Relaxed structures from a DFT study of a Ge dangling bond (backed by two Ge and one O) near the interface of GeO2 on Ge(001)

They can include metastable forms and reference structures, such as a clean host or a free molecule. Learned potentials proposed many of the starting structures, and made any amorphous part.

A reaction's end (Ge124H8O63), relaxed in r2SCAN:
195
Lattice="11.3532 0 0 0 11.3532 0 0.4811 -0.3806 28.5721" pbc="T T T"
O 5.013 4.821 0.101
H 4.359 9.261 0.056
O 5.799 0.567 0.588
O 3.163 2.827 0.815
O 8.571 8.225 0.784
H 11.148 5.43 1.028
Ge 7.22 1.371 1.312
Ge 2.031 7.434 1.282
Ge 9.757 9.469 1.301
Ge 1.966 1.65 1.424
Ge 4.283 4.026 1.507
Ge 10.184 4.357 1.527
Ge 3.864 9.161 1.48
Ge 7.449 7.106 1.657
Ge 0.191 8.395 2.647
Ge 8.605 11.186 2.645
Ge 2.944 5.631 2.741
Ge 3.05 11.176 2.689
Ge 0.181 2.745 2.75
Ge 5.916 2.787 2.826
Ge 5.732 8.35 2.856
Ge 8.74 5.59 3.022
Ge 4.485 1.253 4.147
Ge 10.069 1.26 4.084
Ge 1.52 9.879 4.137
Ge 1.551 4.195 4.188
Ge 7.185 9.858 4.165
Ge 7.257 4.167 4.313
Ge 4.392 6.904 4.275
Ge 10.214 7.045 4.259
Ge 3.019 2.721 5.527
Ge 8.705 2.686 5.596
Ge 2.955 8.422 5.572
Ge 8.674 8.456 5.564
Ge 0.111 11.253 5.584
Ge 5.809 5.542 5.709
Ge 0.198 5.582 5.678
Ge 5.848 11.254 5.651
Ge 1.565 1.332 6.962
Ge 10.097 4.138 7.024
Ge 7.266 7.026 7.006
Ge 4.394 9.821 7.01
Ge 10.064 9.845 7.039
Ge 7.28 1.308 7.052
Ge 4.393 4.096 7.063
Ge 1.601 7.006 7.068
Ge 2.971 -0.093 8.39
Ge 0.175 2.733 8.433
Ge 8.662 5.58 8.405
Ge 5.832 8.417 8.435
Ge 11.491 8.411 8.446
Ge 8.672 -0.101 8.487
Ge 5.843 2.708 8.464
Ge 3.005 5.563 8.471
Ge 4.383 1.295 9.846
Ge 7.257 4.178 9.839
Ge 1.582 9.838 9.829
Ge 10.116 1.324 9.875
Ge 1.572 4.144 9.882
Ge 4.441 6.985 9.873
Ge 10.063 6.979 9.857
Ge 7.229 9.832 9.887
Ge 8.697 2.791 11.246
Ge 0.189 -0.116 11.268
Ge 5.764 -0.122 11.281
Ge 3.008 2.727 11.294
Ge 5.836 5.55 11.292
Ge 11.487 5.567 11.272
Ge 3.007 8.431 11.251
Ge 8.647 8.394 11.29
Ge 7.183 1.401 12.566
Ge 1.574 7.008 12.635
Ge 1.613 1.275 12.709
Ge 4.408 4.156 12.738
Ge 10.107 4.162 12.739
Ge 7.219 6.972 12.721
Ge 10.117 9.815 12.662
Ge 4.374 9.816 12.764
Ge 8.613 -0.032 13.862
Ge 5.835 2.725 14.146
Ge 11.57 2.699 14.102
Ge 2.946 5.604 14.092
Ge 8.678 5.608 14.137
Ge 11.565 8.395 14.112
Ge 2.979 -0.114 14.236
Ge 5.76 8.348 14.166
Ge 7.31 9.86 15.288
Ge 10.043 1.248 15.353
Ge 1.629 4.132 15.536
Ge 7.262 4.179 15.539
Ge 10.16 6.975 15.549
Ge 4.498 1.24 15.632
Ge 4.233 7.004 15.656
Ge 1.535 9.81 15.689
Ge 9.147 8.95 16.568
Ge 10.867 10.776 16.715
Ge 8.925 2.876 16.77
Ge 6.037 -0.218 16.874
Ge 3.342 2.993 16.931
Ge 11.317 5.286 16.898
Ge 5.645 5.43 16.881
O 10.077 4.092 17.296
Ge 2.926 8.487 17.264
O 4.676 4.052 17.482
H 6.916 0.652 17.769
O 6.367 6.414 18.184
O 8.35 8.839 18.163
O 10.805 0.2 18.325
O 8.467 2.139 18.324
H 0.452 5.715 18.262
O 2.503 2.474 18.408
Ge 4.722 9.738 18.37
H 3.122 5.211 18.518
H 2.535 5.664 18.521
O 1.973 7.663 18.576
O 3.988 -0.257 19.239
O 10.645 7.637 19.404
O 6.858 3.954 19.605
O 5.469 8.723 19.63
Ge 6.334 7.208 19.747
Ge 9.128 8.489 19.686
Ge 8.318 2.995 19.832
Ge 0.912 8.165 19.878
O 1.045 9.903 19.91
Ge 10.971 10.917 19.933
Ge 2.632 2.909 20.096
O 9.745 3.935 20.145
O 3.978 3.987 20.307
O 7.925 7.503 20.461
O 9.576 9.986 20.488
O 1.227 3.803 20.589
Ge 5.595 4.382 20.753
Ge 3.981 0.208 20.911
O 11.298 0.92 20.948
O 5.615 6.12 20.933
O 2.788 1.465 21.062
O 8.086 1.881 21.16
O 5.593 0.747 21.325
Ge 11.012 3.917 21.34
O 1.274 7.628 21.5
O 3.547 10.18 21.869
O 10.885 5.492 22.036
Ge 6.622 1.902 22.125
O 5.993 3.538 22.236
O 5.718 8.383 22.586
Ge 11.17 1.169 22.678
O 10.706 2.85 22.689
Ge 0.439 6.757 22.782
Ge 4.449 9.469 23.173
O 10.002 0.045 23.265
O 3.41 2.794 23.56
O 10.464 7.58 23.626
O 1.245 0.978 23.675
O 7.034 1.481 23.749
O 7.731 6.41 23.729
Ge 6.139 7.159 23.796
O 1.717 6.246 23.871
H 3.933 3.505 23.95
O 4.692 6.127 23.979
O 3.247 8.612 24.107
O 5.043 10.811 24.127
Ge 3.197 6.922 24.549
Ge 2.114 2.208 24.569
Ge 9.268 6.73 24.619
Ge 6.576 0.067 24.655
O 7.937 10.318 24.664
Ge 9.525 -0.284 24.924
O 1.064 3.553 24.921
O 10.091 5.253 25.09
O 6.05 8.233 25.191
O 10.533 9.79 25.526
H 9.492 0.946 25.805
O 2.841 1.458 25.97
Ge 11.268 4.305 25.981
O 8.766 7.634 26.048
O 6.415 0.663 26.293
O 3.087 6.694 26.281
Ge 7.119 8.015 26.544
O 1.738 10.134 26.51
O 10.39 3.003 26.776
O 11.799 7.708 26.906
Ge 11.537 9.43 26.883
Ge 2.67 0.131 27.074
O 0.862 5.097 27.231
O 6.409 6.604 27.283
Ge 1.739 6.623 27.428
O 6.93 9.453 27.522
O 4.207 10.761 27.495
O 8.131 4.353 27.642
Ge 5.947 10.929 27.567
Ge 9.369 3.225 28.2
Ge 6.958 5.404 28.438
O 10.796 9.912 28.399
O 1.777 0.674 28.479
O 8.611 1.654 28.51

A reaction's end (Ge124H8O63), relaxed in r2SCAN:
195
Lattice="11.3532 0 0 0 11.3532 0 0.4811 -0.3806 28.5721" pbc="T T T"
O 5.008 4.794 0.109
H 4.339 9.275 0.059
O 5.773 0.57 0.582
O 3.149 2.811 0.824
O 8.564 8.213 0.79
H 11.136 5.415 1.026
Ge 7.199 1.357 1.315
Ge 2.023 7.423 1.277
Ge 9.748 9.46 1.308
Ge 1.959 1.633 1.443
Ge 4.271 4.008 1.516
Ge 10.173 4.344 1.532
Ge 3.855 9.155 1.485
Ge 7.443 7.095 1.664
Ge 0.185 8.383 2.649
Ge 8.592 11.175 2.647
Ge 2.935 5.621 2.742
Ge 3.045 11.164 2.707
Ge 0.17 2.735 2.757
Ge 5.906 2.773 2.836
Ge 5.725 8.341 2.857
Ge 8.735 5.58 3.03
Ge 10.059 1.248 4.087
Ge 1.512 9.864 4.146
Ge 4.48 1.24 4.161
Ge 1.544 4.184 4.191
Ge 7.178 9.846 4.17
Ge 7.251 4.155 4.319
Ge 4.386 6.893 4.275
Ge 10.211 7.034 4.265
Ge 3.013 2.712 5.533
Ge 8.7 2.675 5.601
Ge 2.951 8.408 5.579
Ge 8.67 8.446 5.567
Ge 0.103 11.241 5.587
Ge 5.804 5.533 5.712
Ge 0.195 5.571 5.684
Ge 5.846 11.241 5.661
Ge 1.56 1.32 6.965
Ge 10.095 4.125 7.029
Ge 7.263 7.015 7.008
Ge 4.392 9.807 7.016
Ge 10.059 9.834 7.044
Ge 7.278 1.295 7.059
Ge 4.388 4.089 7.067
Ge 1.599 6.992 7.075
Ge 2.969 -0.104 8.393
Ge 0.173 2.72 8.438
Ge 8.662 5.57 8.406
Ge 5.832 8.405 8.441
Ge 11.49 8.399 8.447
Ge 8.671 -0.112 8.495
Ge 5.841 2.7 8.462
Ge 3.003 5.552 8.483
Ge 4.384 1.286 9.843
Ge 7.256 4.168 9.836
Ge 1.581 9.824 9.83
Ge 10.118 1.31 9.882
Ge 1.569 4.128 9.892
Ge 4.442 6.976 9.883
Ge 10.066 6.967 9.858
Ge 7.231 9.818 9.893
Ge 8.696 2.784 11.243
Ge 0.191 -0.135 11.273
Ge 5.765 -0.127 11.278
Ge 3.011 2.707 11.299
Ge 5.843 5.539 11.295
Ge 11.487 5.558 11.278
Ge 3.008 8.427 11.259
Ge 8.654 8.38 11.294
Ge 7.188 1.391 12.563
Ge 1.578 6.998 12.64
Ge 1.621 1.247 12.715
Ge 4.412 4.143 12.735
Ge 10.096 4.156 12.74
Ge 7.229 6.959 12.726
Ge 10.122 9.798 12.672
Ge 4.373 9.824 12.767
Ge 8.618 -0.039 13.861
Ge 5.838 2.709 14.142
Ge 11.568 2.682 14.074
Ge 2.959 5.594 14.087
Ge 5.773 8.357 14.142
Ge 11.572 8.376 14.127
Ge 8.675 5.595 14.163
Ge 2.985 -0.127 14.274
Ge 10.06 1.235 15.341
Ge 7.309 9.861 15.287
Ge 1.621 4.111 15.495
Ge 7.253 4.15 15.557
Ge 4.268 7.01 15.623
Ge 10.169 6.96 15.575
Ge 4.511 1.252 15.659
Ge 1.55 9.763 15.725
Ge 9.154 8.956 16.558
Ge 10.887 10.771 16.711
Ge 8.942 2.857 16.759
Ge 3.329 3.029 16.926
Ge 11.343 5.254 16.896
Ge 5.644 5.446 16.877
Ge 6.025 11.109 16.891
O 10.084 4.079 17.296
Ge 2.943 8.387 17.288
O 4.494 4.243 17.523
H 6.908 0.601 17.805
H 0.569 5.6 18.248
O 6.414 6.404 18.172
O 8.358 8.882 18.16
O 10.81 0.199 18.322
O 8.486 2.105 18.305
O 2.514 2.487 18.407
Ge 4.714 9.695 18.384
O 2.084 7.421 18.591
O 10.655 7.556 19.211
O 3.985 11.07 19.238
O 6.792 3.853 19.538
Ge 9.189 8.449 19.633
O 5.51 8.703 19.637
O 1.117 9.768 19.61
Ge 6.397 7.198 19.735
Ge 8.299 2.967 19.803
Ge 0.915 8.037 19.757
Ge 11.094 10.826 19.876
Ge 2.652 2.966 20.081
O 9.702 3.939 20.138
O 3.91 4.157 20.288
O 7.992 7.485 20.436
O 1.193 3.79 20.543
O 9.733 9.882 20.487
Ge 5.577 4.366 20.708
Ge 4.009 0.212 20.9
O 5.758 6.087 20.944
O 11.525 0.747 20.953
O 2.915 1.554 21.07
O 8.096 1.865 21.144
O 5.647 0.659 21.32
Ge 10.988 3.882 21.317
H 3.814 6.979 21.39
H 3.164 7.326 21.471
O 1.029 7.727 21.473
O 3.525 10.211 21.877
Ge 6.627 1.869 22.1
O 10.854 5.43 22.066
O 5.937 3.481 22.174
Ge 11.245 1.084 22.646
O 10.705 2.741 22.602
O 5.718 8.405 22.601
Ge 11.708 6.754 22.771
O 10.066 -0.034 23.226
Ge 4.436 9.487 23.171
O 3.41 2.833 23.613
O 10.392 7.555 23.64
O 1.292 0.966 23.689
O 7.033 1.487 23.736
O 1.682 6.281 23.816
O 7.682 6.384 23.753
Ge 6.107 7.164 23.805
H 3.919 3.548 24.014
O 4.655 6.137 23.966
O 3.231 8.636 24.107
O 5.035 10.824 24.131
Ge 3.158 6.94 24.519
Ge 6.577 0.072 24.645
Ge 2.104 2.225 24.593
Ge 9.215 6.703 24.645
O 7.935 10.321 24.625
Ge 9.533 -0.301 24.88
O 1.002 3.545 24.889
O 10.041 5.228 25.109
O 6.02 8.228 25.208
O 10.488 9.764 25.547
H 9.512 0.957 25.722
O 2.798 1.503 26.026
Ge 11.235 4.292 25.986
O 8.726 7.608 26.075
O 3.048 6.686 26.248
O 6.426 0.658 26.288
O 1.703 10.16 26.487
Ge 7.082 8.002 26.564
O 10.377 2.985 26.792
O 11.785 7.712 26.917
Ge 11.519 9.432 26.889
Ge 2.65 0.135 27.082
O 0.843 5.09 27.222
O 6.368 6.599 27.313
Ge 1.722 6.616 27.418
O 6.91 9.451 27.529
O 4.194 10.758 27.463
O 8.121 4.35 27.646
Ge 5.933 10.93 27.558
Ge 9.35 3.214 28.21
Ge 6.943 5.391 28.45
O 10.79 9.91 28.412
O 1.769 0.632 28.509
O 8.59 1.645 28.516

A reaction's end (Ge124H8O63), relaxed in HSE06:
195
Lattice="11.3532 0 0 0 11.3532 0 0.4811 -0.3806 28.5721" pbc="T T T"
O 5.007 4.844 0.139
H 4.334 9.288 0.072
O 5.813 0.551 0.581
O 8.574 8.239 0.817
O 3.157 2.834 0.852
H 11.156 5.44 1.042
Ge 7.211 1.36 1.326
Ge 2.027 7.43 1.296
Ge 9.761 9.477 1.324
Ge 1.963 1.655 1.444
Ge 4.277 4.032 1.528
Ge 10.186 4.368 1.539
Ge 3.854 9.167 1.502
Ge 7.449 7.114 1.665
Ge 0.189 8.393 2.662
Ge 3.04 11.18 2.71
Ge 8.602 11.189 2.663
Ge 0.175 2.75 2.761
Ge 5.909 2.781 2.835
Ge 2.938 5.635 2.759
Ge 5.73 8.352 2.867
Ge 8.736 5.595 3.031
Ge 10.066 1.264 4.095
Ge 4.479 1.254 4.161
Ge 1.545 4.197 4.199
Ge 1.513 9.878 4.15
Ge 7.18 9.859 4.177
Ge 7.252 4.165 4.318
Ge 4.389 6.908 4.285
Ge 10.21 7.046 4.27
Ge 3.015 2.725 5.534
Ge 8.702 2.689 5.602
Ge 2.951 8.425 5.58
Ge 8.67 8.458 5.571
Ge 0.104 11.254 5.593
Ge 5.806 5.542 5.714
Ge 0.193 5.585 5.687
Ge 5.844 11.255 5.661
Ge 1.561 1.334 6.965
Ge 10.092 4.14 7.03
Ge 7.263 7.027 7.008
Ge 4.39 9.822 7.016
Ge 10.058 9.847 7.045
Ge 7.277 1.311 7.057
Ge 4.389 4.098 7.067
Ge 1.597 7.009 7.073
Ge 2.967 -0.089 8.393
Ge 0.172 2.734 8.434
Ge 8.659 5.584 8.408
Ge 5.831 8.418 8.435
Ge 11.486 8.413 8.448
Ge 8.667 -0.099 8.49
Ge 5.84 2.711 8.466
Ge 3.001 5.565 8.473
Ge 4.38 1.298 9.846
Ge 7.253 4.181 9.837
Ge 1.578 9.841 9.828
Ge 10.114 1.325 9.873
Ge 1.569 4.145 9.881
Ge 4.437 6.987 9.869
Ge 10.06 6.982 9.858
Ge 7.226 9.833 9.886
Ge 8.695 2.794 11.24
Ge 3.007 8.434 11.246
Ge 5.761 -0.12 11.277
Ge 11.538 -0.115 11.265
Ge 3.004 2.728 11.293
Ge 5.83 5.552 11.287
Ge 11.485 5.569 11.268
Ge 8.645 8.398 11.289
Ge 7.182 1.402 12.556
Ge 1.576 7.01 12.627
Ge 1.61 1.274 12.705
Ge 4.405 4.159 12.733
Ge 10.104 4.163 12.731
Ge 7.212 6.976 12.711
Ge 10.116 9.819 12.661
Ge 4.37 9.82 12.758
Ge 8.611 -0.027 13.859
Ge 5.833 2.723 14.13
Ge 11.568 2.701 14.093
Ge 2.945 5.608 14.087
Ge 8.67 5.609 14.12
Ge 11.568 8.398 14.099
Ge 2.975 -0.115 14.231
Ge 5.757 8.353 14.155
Ge 10.04 1.257 15.348
Ge 7.303 9.866 15.28
Ge 1.623 4.133 15.525
Ge 7.259 4.177 15.521
Ge 10.155 6.979 15.519
Ge 4.496 1.245 15.616
Ge 4.236 7.013 15.645
Ge 1.534 9.805 15.681
Ge 9.152 8.955 16.542
Ge 10.868 10.779 16.699
Ge 8.921 2.885 16.762
Ge 6.029 -0.212 16.867
Ge 3.341 2.996 16.913
Ge 11.304 5.293 16.87
Ge 5.647 5.432 16.859
O 10.066 4.107 17.273
Ge 2.927 8.482 17.257
O 4.659 4.071 17.448
H 6.913 0.66 17.756
O 8.381 8.824 18.141
H 0.446 5.742 18.225
O 6.383 6.391 18.164
O 10.819 0.172 18.318
O 8.459 2.155 18.312
O 2.539 2.452 18.394
Ge 4.719 9.739 18.362
H 3.073 5.179 18.478
H 2.454 5.59 18.471
O 1.994 7.645 18.569
O 4.002 11.079 19.259
O 10.657 7.62 19.391
O 6.845 3.941 19.603
O 5.486 8.703 19.581
Ge 6.348 7.196 19.715
Ge 9.144 8.471 19.663
Ge 8.308 2.996 19.823
Ge 0.923 8.137 19.861
O 1.05 9.868 19.881
Ge 10.992 10.891 19.921
Ge 2.641 2.907 20.073
O 9.731 3.928 20.151
O 3.964 4.009 20.289
O 7.933 7.494 20.425
O 1.207 3.761 20.538
O 9.597 9.962 20.462
Ge 5.582 4.385 20.736
Ge 3.996 0.206 20.92
O 5.623 6.118 20.899
O 11.345 0.867 20.953
O 2.832 1.485 21.056
O 8.072 1.888 21.149
O 5.599 0.743 21.343
Ge 11.015 3.897 21.321
O 1.258 7.613 21.488
O 3.563 10.194 21.894
O 10.92 5.458 22.04
Ge 6.62 1.911 22.121
O 5.978 3.537 22.21
O 5.707 8.373 22.594
Ge 11.215 1.148 22.671
O 10.723 2.816 22.653
Ge 0.44 6.744 22.775
Ge 4.46 9.47 23.189
O 10.073 0.017 23.28
O 3.416 2.849 23.61
O 10.457 7.543 23.619
O 1.289 1.006 23.667
O 7.022 1.504 23.747
O 7.721 6.399 23.724
Ge 6.133 7.147 23.79
O 1.725 6.263 23.861
H 3.936 3.553 24.008
O 4.686 6.127 23.985
O 3.268 8.611 24.125
O 5.075 10.8 24.135
Ge 2.121 2.232 24.589
Ge 9.255 6.711 24.612
Ge 3.198 6.924 24.554
Ge 6.59 0.09 24.657
O 7.954 10.356 24.65
Ge 9.549 -0.283 24.924
O 1.034 3.542 24.941
O 10.073 5.247 25.112
O 6.056 8.213 25.182
O 10.504 9.784 25.583
H 9.527 0.965 25.782
O 2.83 1.486 25.995
Ge 11.251 4.304 25.997
O 8.745 7.617 26.03
O 6.423 0.66 26.299
O 3.073 6.684 26.28
Ge 7.111 8.005 26.538
O 1.714 10.188 26.504
O 10.377 3.014 26.802
Ge 11.545 9.449 26.912
O 0.479 7.739 26.953
Ge 2.673 0.152 27.085
O 0.843 5.114 27.231
O 6.414 6.602 27.291
Ge 1.743 6.619 27.44
O 6.904 9.444 27.5
O 4.208 10.777 27.484
Ge 5.945 10.927 27.564
O 8.112 4.336 27.685
Ge 9.362 3.224 28.224
O 10.825 9.916 28.437
O 1.795 0.677 28.498
Ge 6.951 5.409 28.45
O 8.626 1.655 28.556

A reaction's end (Ge124H8O63), relaxed in HSE06:
195
Lattice="11.3532 0 0 0 11.3532 0 0.4811 -0.3806 28.5721" pbc="T T T"
O 5.004 4.815 0.145
H 4.313 9.299 0.074
O 5.789 0.552 0.576
O 8.567 8.227 0.822
O 3.146 2.816 0.86
H 11.15 5.419 1.039
Ge 7.193 1.347 1.328
Ge 2.02 7.418 1.292
Ge 9.752 9.466 1.331
Ge 1.957 1.638 1.46
Ge 4.267 4.013 1.536
Ge 10.177 4.352 1.542
Ge 3.845 9.158 1.505
Ge 7.445 7.101 1.67
Ge 0.183 8.38 2.664
Ge 3.035 11.165 2.726
Ge 8.589 11.177 2.666
Ge 0.166 2.736 2.768
Ge 5.9 2.767 2.845
Ge 2.93 5.624 2.759
Ge 5.723 8.341 2.866
Ge 8.732 5.582 3.037
Ge 10.057 1.25 4.097
Ge 4.474 1.24 4.173
Ge 1.539 4.185 4.202
Ge 7.173 9.846 4.181
Ge 1.506 9.861 4.159
Ge 7.247 4.152 4.323
Ge 4.383 6.896 4.285
Ge 10.207 7.033 4.276
Ge 3.009 2.714 5.54
Ge 8.698 2.676 5.607
Ge 2.948 8.41 5.585
Ge 8.666 8.446 5.573
Ge 0.097 11.241 5.596
Ge 5.801 5.532 5.715
Ge 0.191 5.571 5.693
Ge 5.842 11.241 5.67
Ge 1.556 1.321 6.968
Ge 10.09 4.125 7.034
Ge 7.26 7.014 7.01
Ge 4.388 9.807 7.022
Ge 10.053 9.835 7.049
Ge 7.276 1.298 7.063
Ge 4.384 4.09 7.07
Ge 1.597 6.994 7.079
Ge 2.964 -0.102 8.395
Ge 0.17 2.72 8.44
Ge 8.659 5.573 8.409
Ge 5.83 8.405 8.441
Ge 11.486 8.401 8.448
Ge 8.667 -0.111 8.498
Ge 5.838 2.702 8.464
Ge 3 5.553 8.485
Ge 4.381 1.288 9.842
Ge 7.251 4.171 9.835
Ge 1.576 9.826 9.829
Ge 10.115 1.312 9.882
Ge 1.566 4.129 9.891
Ge 4.439 6.978 9.88
Ge 10.062 6.97 9.858
Ge 7.226 9.818 9.893
Ge 8.693 2.787 11.238
Ge 5.761 -0.127 11.275
Ge 11.539 -0.134 11.271
Ge 3.007 2.709 11.297
Ge 5.838 5.541 11.292
Ge 11.484 5.559 11.274
Ge 3.006 8.43 11.253
Ge 8.651 8.384 11.293
Ge 7.186 1.392 12.554
Ge 1.577 7.001 12.63
Ge 1.618 1.248 12.709
Ge 4.409 4.145 12.73
Ge 10.094 4.157 12.734
Ge 7.224 6.962 12.718
Ge 10.119 9.802 12.672
Ge 4.369 9.826 12.76
Ge 8.615 -0.033 13.858
Ge 5.835 2.708 14.128
Ge 11.566 2.685 14.066
Ge 2.956 5.599 14.08
Ge 8.67 5.597 14.149
Ge 5.769 8.361 14.134
Ge 11.572 8.379 14.115
Ge 2.98 -0.126 14.264
Ge 10.056 1.245 15.338
Ge 7.301 9.867 15.28
Ge 1.615 4.114 15.486
Ge 7.25 4.15 15.538
Ge 4.506 1.256 15.642
Ge 4.266 7.017 15.612
Ge 10.166 6.965 15.553
Ge 1.547 9.765 15.712
Ge 9.157 8.962 16.535
Ge 10.887 10.775 16.698
Ge 8.937 2.867 16.754
Ge 3.327 3.03 16.907
Ge 11.334 5.26 16.877
Ge 5.643 5.445 16.854
Ge 6.015 11.116 16.884
O 10.069 4.098 17.272
Ge 2.939 8.391 17.274
O 4.495 4.241 17.482
H 6.902 0.612 17.792
O 6.423 6.384 18.149
O 8.378 8.875 18.137
H 0.57 5.613 18.224
O 10.828 0.176 18.317
O 8.477 2.122 18.296
O 2.536 2.477 18.39
Ge 4.706 9.7 18.376
O 2.077 7.419 18.561
O 10.653 7.545 19.201
O 3.993 11.055 19.261
O 6.796 3.858 19.544
Ge 9.192 8.439 19.61
O 5.518 8.685 19.587
O 1.112 9.737 19.601
Ge 6.401 7.188 19.7
Ge 0.914 8.012 19.737
Ge 8.295 2.971 19.798
Ge 11.106 10.804 19.868
Ge 2.657 2.96 20.059
O 9.702 3.926 20.142
O 3.916 4.144 20.262
O 7.989 7.479 20.399
O 1.187 3.762 20.507
O 9.74 9.866 20.46
Ge 5.572 4.371 20.694
Ge 4.017 0.214 20.912
O 5.746 6.09 20.904
O 11.565 0.694 20.961
O 2.938 1.564 21.058
O 8.08 1.876 21.136
O 5.644 0.674 21.336
Ge 10.998 3.861 21.302
H 3.818 6.986 21.382
O 1.025 7.68 21.445
H 3.148 7.294 21.469
O 3.543 10.227 21.905
Ge 6.623 1.887 22.1
O 10.886 5.39 22.082
O 5.933 3.492 22.156
Ge 11.291 1.062 22.642
O 10.725 2.704 22.566
O 5.708 8.395 22.611
Ge 11.71 6.738 22.761
O 10.139 -0.063 23.247
Ge 4.449 9.489 23.19
O 10.386 7.52 23.627
O 1.338 0.994 23.679
O 7.019 1.513 23.737
O 3.419 2.884 23.657
O 7.673 6.374 23.745
O 1.687 6.304 23.809
Ge 6.101 7.152 23.8
O 4.648 6.139 23.974
H 3.928 3.591 24.062
O 3.252 8.636 24.127
O 5.069 10.813 24.142
Ge 3.157 6.943 24.527
Ge 6.593 0.097 24.648
Ge 2.115 2.248 24.61
Ge 9.204 6.685 24.632
O 7.954 10.362 24.609
Ge 9.558 -0.299 24.882
O 0.982 3.533 24.912
O 10.028 5.224 25.125
O 6.026 8.207 25.201
O 10.46 9.764 25.607
H 9.548 0.976 25.702
O 2.795 1.524 26.042
Ge 11.222 4.291 25.998
O 8.708 7.592 26.052
O 3.033 6.677 26.249
O 6.437 0.654 26.295
O 1.68 10.212 26.484
Ge 7.077 7.991 26.557
O 10.366 2.995 26.813
Ge 11.528 9.452 26.918
O 0.466 7.743 26.962
Ge 2.655 0.154 27.09
O 0.822 5.108 27.221
O 6.378 6.595 27.319
Ge 1.725 6.612 27.431
O 6.887 9.44 27.508
O 4.197 10.773 27.454
Ge 5.933 10.926 27.555
O 8.105 4.331 27.686
Ge 9.347 3.211 28.23
O 1.789 0.64 28.524
Ge 6.939 5.394 28.46
O 10.821 9.914 28.451
O 8.608 1.645 28.561
